Relaxed structures from a DFT study of an interstitial N2 molecule in amorphous In-Ga-Zn oxide (In:Ga:Zn = 2:1:2)

They can include metastable forms and reference structures, such as a clean host or a free molecule. Learned potentials proposed many of the starting structures, and made any amorphous part.

A periodic cell (Ga14In28N2O91Zn28), relaxed in r2SCAN:
163
Lattice="12.618 0 0 0 12.618 0 0 0 12.618" pbc="T T T"
Zn 5.756 4.344 0.085
In 1.67 9.387 0.096
Ga 6.797 7.287 0.297
N 11.177 2.317 0.646
O 4.342 3.169 0.671
O 7.551 3.766 0.713
In 9.324 5.039 0.697
In 10.715 7.968 0.684
O 9.512 9.85 0.712
O 11.331 5.861 0.791
O 2.964 7.913 0.876
N 10.157 2.501 1.007
O 12.364 12.517 1.03
O 5.591 6.046 1.074
Zn 5.329 1.63 1.181
O 12.373 9.304 1.207
O 6.497 8.767 1.319
Ga 8.274 0.467 1.44
O 1.386 5.151 1.426
O 7.145 11.573 1.369
Ga 7.899 9.906 1.649
In 10.964 11.154 1.603
O 1.955 1.883 1.656
Zn 2.797 3.667 1.751
In 4.296 9.344 1.81
O 2.26 10.461 2.046
Zn 0.061 1.498 2.248
O 7.031 1.584 2.211
Zn 2.454 6.59 2.337
Zn 12.34 4.859 2.422
O 9.694 0.027 2.477
O 4.503 0.473 2.505
In 2.417 12.532 2.618
Ga 7.6 3.342 2.654
O 8.897 4.874 2.724
O 10.254 7.678 2.695
O 11.943 3.074 2.966
Zn 5.99 11.878 2.967
O 3.449 4.907 3.136
Zn 5.353 5.627 3.145
In 0.758 9.431 3.168
O 4.049 7.7 3.289
O 8.515 9.791 3.374
O 5.203 10.176 3.487
Ga 9.706 6.218 3.649
O 1.18 7.423 3.628
O 11.535 10.507 3.59
O 0.707 0.403 3.773
O 6.248 3.934 3.764
O 11.294 5.421 4.12
Zn 8.944 0.6 4.202
Zn 4.527 1.407 4.222
O 8.684 2.575 4.153
Zn 10.54 3.298 4.164
O 6.361 6.842 4.298
In 10.246 8.985 4.338
Ga 5.453 8.503 4.382
O 7.291 12.087 4.513
O 3.239 12.487 4.694
Ga 2.89 4.355 4.798
Zn 2.94 7.479 4.971
O 1.329 10.255 5.007
Ga 7.847 10.389 4.97
In 12.061 12.015 5.051
O 3.255 2.609 5.215
O 1.119 4.515 5.212
O 9.205 7.157 5.181
In 0.095 6.471 5.268
O 10.183 0.255 5.626
In 7.166 3.241 5.604
O 6.809 9.086 5.624
Zn 2.031 0.996 5.687
O 5.741 1.632 5.699
In 3.29 10.694 5.733
O 3.644 5.696 5.835
Ga 7.482 6.815 5.761
O 4.17 8.773 5.797
O 11.607 8.312 5.853
O 9.389 10.067 6
O 10.799 3.304 6.107
Zn 6.285 12.457 6.166
O 8.124 5.029 6.311
O 1.602 7.43 6.415
O 0.282 1.11 6.503
In 0.198 3.413 6.705
In 0.675 9.308 6.842
O 4.987 11.215 6.864
Zn 9.978 1.778 6.952
In 10.071 5.14 7.023
Zn 5.142 5.679 7.018
O 11.97 11.074 7.001
In 4.368 2.508 7.169
O 12.15 5.52 7.167
O 6.429 7.084 7.248
Zn 5.553 9.225 7.158
Zn 9.556 11.629 7.237
O 8.116 2.226 7.351
O 5.907 3.944 7.377
Zn 2.536 6.042 7.489
O 7.589 12.009 7.532
O 2.999 0.928 7.592
In 10.296 8.786 7.584
O 2.262 10.389 7.629
Ga 12.288 0.038 7.949
O 2.832 3.769 8.057
O 10.146 6.86 8.339
Zn 4.364 12.274 8.335
O 10.504 0.416 8.382
Ga 7.413 1.013 8.609
O 5.52 1.238 8.69
O 0.077 2.809 8.663
In 7.676 4.054 8.699
Ga 12.239 6.559 8.735
O 12.273 8.498 8.653
O 9.813 4.059 8.798
O 4.235 6.264 8.781
O 9.362 10.046 8.894
O 6.011 9.211 9.017
In 1.868 1.886 9.109
O 1.462 6.315 9.059
Zn 7.51 10.61 9.071
In 6.088 7.096 9.389
O 0.826 12.578 9.37
In 2.146 10.749 9.619
O 7.694 5.884 9.73
In 3.509 4.593 9.919
O 8.176 12.559 9.923
O 7.398 2.479 10.05
O 4.065 11.488 10.058
In 11.412 3.442 10.245
Ga 9.955 0.209 10.276
O 11.715 5.664 10.311
In 9.63 6.231 10.389
Ga 2.184 7.345 10.376
O 3.063 8.91 10.394
In 5.313 2.185 10.622
O 3.189 2.534 10.568
Zn 12.077 8.981 10.571
O 5.416 4.284 10.765
O 11.189 1.428 10.872
In 5.115 9.706 10.916
Zn 9.313 9.937 11.104
O 7.248 10.34 11.142
O 0.728 10.41 11.139
O 10.698 11.378 11.142
O 10.397 8.212 11.183
O 2.778 5.868 11.41
O 5.62 7.612 11.447
O 0.605 3.535 11.527
O 9.67 4.19 11.459
In 12.583 12.451 11.546
O 0.739 7.67 11.568
Zn 8.362 2.705 11.728
Zn 7.137 12.197 11.695
O 2.001 0.353 11.827
Zn 3.755 12.255 11.926
O 5.468 0.649 12.021
In 0.501 5.541 12.117
O 8.536 0.865 12.316
Zn 1.922 2.251 12.257
Zn 4.117 6.688 12.509
O 8.543 6.849 12.604
O 4.062 10.414 12.614

A periodic cell (Ga14In28N2O91Zn28), relaxed in HSE06:
163
Lattice="12.618 0 0 0 12.618 0 0 0 12.618" pbc="T T T"
Zn 5.757 4.335 0.111
In 1.644 9.378 0.106
Ga 6.793 7.284 0.284
N 11.114 2.339 0.629
O 4.353 3.168 0.716
O 7.563 3.767 0.728
In 9.32 5.05 0.693
In 10.726 7.974 0.681
O 9.526 9.863 0.712
O 11.326 5.873 0.779
O 2.955 7.925 0.864
O 12.302 12.531 0.996
N 10.124 2.444 1.07
O 5.581 6.054 1.058
Zn 5.324 1.61 1.195
O 12.379 9.299 1.218
O 6.51 8.766 1.297
Ga 8.262 0.457 1.446
O 1.389 5.158 1.424
O 7.143 11.566 1.371
Ga 7.904 9.903 1.64
In 10.963 11.157 1.628
O 1.962 1.868 1.671
Zn 2.8 3.663 1.778
In 4.291 9.342 1.791
O 2.254 10.474 2.035
Zn 0.07 1.493 2.248
O 7.035 1.583 2.222
Zn 2.445 6.596 2.342
Zn 12.338 4.855 2.413
O 9.673 0.003 2.484
O 4.498 0.471 2.541
Ga 7.614 3.336 2.66
O 8.933 4.861 2.718
O 10.258 7.682 2.68
In 2.425 12.528 2.653
O 11.931 3.072 2.949
Zn 5.989 11.865 2.966
Zn 5.346 5.613 3.146
O 3.434 4.905 3.172
In 0.771 9.435 3.169
O 4.027 7.716 3.276
O 8.525 9.788 3.36
O 5.206 10.159 3.451
Ga 9.719 6.221 3.637
O 1.171 7.431 3.634
O 11.545 10.492 3.594
O 0.682 0.353 3.741
O 6.274 3.941 3.771
O 11.308 5.438 4.114
Zn 8.927 0.595 4.198
O 8.686 2.572 4.163
Zn 10.543 3.317 4.167
Zn 4.521 1.413 4.252
O 6.329 6.845 4.298
In 10.247 8.979 4.325
Ga 5.434 8.506 4.37
O 7.283 12.068 4.52
O 3.219 12.488 4.72
Ga 2.886 4.367 4.841
Zn 2.925 7.5 4.965
O 1.354 10.223 5.003
Ga 7.852 10.372 4.951
In 12.043 12.025 5.036
O 9.184 7.178 5.137
O 3.272 2.627 5.25
O 1.117 4.516 5.252
In 0.091 6.472 5.275
O 10.18 0.247 5.612
In 7.18 3.245 5.608
O 6.796 9.089 5.603
O 5.754 1.639 5.716
Ga 7.478 6.811 5.734
Zn 2.063 1.012 5.751
O 11.592 8.309 5.85
O 4.162 8.789 5.787
In 3.274 10.697 5.762
O 3.639 5.715 5.86
O 9.388 10.055 5.983
O 10.793 3.31 6.116
Zn 6.291 12.453 6.171
O 8.146 5.037 6.26
O 1.583 7.449 6.41
O 0.293 1.139 6.502
In 0.174 3.426 6.721
In 0.653 9.315 6.829
Zn 9.972 1.764 6.928
O 4.977 11.221 6.867
Zn 5.157 5.67 7.022
O 11.997 11.095 6.962
In 10.052 5.124 7.051
Zn 5.559 9.231 7.142
In 4.4 2.509 7.19
O 12.118 5.531 7.164
O 6.448 7.078 7.236
Zn 9.556 11.608 7.236
O 8.124 2.234 7.364
O 5.942 3.944 7.38
Zn 2.571 6.137 7.508
O 7.588 12.02 7.543
O 3.018 0.938 7.612
In 10.277 8.759 7.564
O 2.233 10.385 7.634
Ga 12.317 0.04 7.93
O 2.895 3.74 8.101
O 10.532 0.41 8.349
O 10.12 6.855 8.337
Zn 4.373 12.277 8.346
Ga 7.419 1.02 8.616
O 12.248 8.495 8.639
O 5.528 1.239 8.707
O 0.111 2.847 8.677
In 7.673 4.042 8.73
Ga 12.235 6.56 8.73
O 9.8 4.066 8.823
O 4.261 6.259 8.785
O 9.368 10.047 8.847
O 6.012 9.205 9.008
In 1.884 1.9 9.111
O 1.458 6.341 9.051
Zn 7.521 10.609 9.068
In 6.105 7.107 9.371
O 0.844 12.584 9.354
In 2.147 10.736 9.618
O 7.693 5.882 9.723
In 3.53 4.593 9.929
O 8.209 12.581 9.918
O 7.382 2.479 10.064
O 4.055 11.47 10.053
Ga 9.994 0.196 10.219
In 11.425 3.439 10.261
O 11.709 5.666 10.301
In 9.63 6.216 10.383
Ga 2.169 7.347 10.386
O 3.065 8.899 10.372
In 5.299 2.177 10.633
O 3.182 2.53 10.588
Zn 12.064 8.986 10.557
O 11.199 1.419 10.848
O 5.408 4.258 10.79
In 5.114 9.699 10.902
Zn 9.318 9.945 11.11
O 0.743 10.397 11.137
O 7.247 10.358 11.115
O 10.726 11.36 11.074
O 10.389 8.21 11.192
O 2.781 5.87 11.393
O 5.631 7.617 11.426
O 9.681 4.188 11.473
In 12.582 12.44 11.537
O 0.589 3.547 11.55
O 0.729 7.663 11.573
Zn 8.361 2.702 11.735
Zn 7.144 12.213 11.682
O 1.984 0.341 11.834
Zn 3.743 12.237 11.918
O 5.453 0.648 12.02
In 0.493 5.541 12.126
O 8.517 0.867 12.333
Zn 1.911 2.238 12.263
Zn 4.117 6.712 12.486
O 8.532 6.834 12.593
O 4.083 10.401 12.601
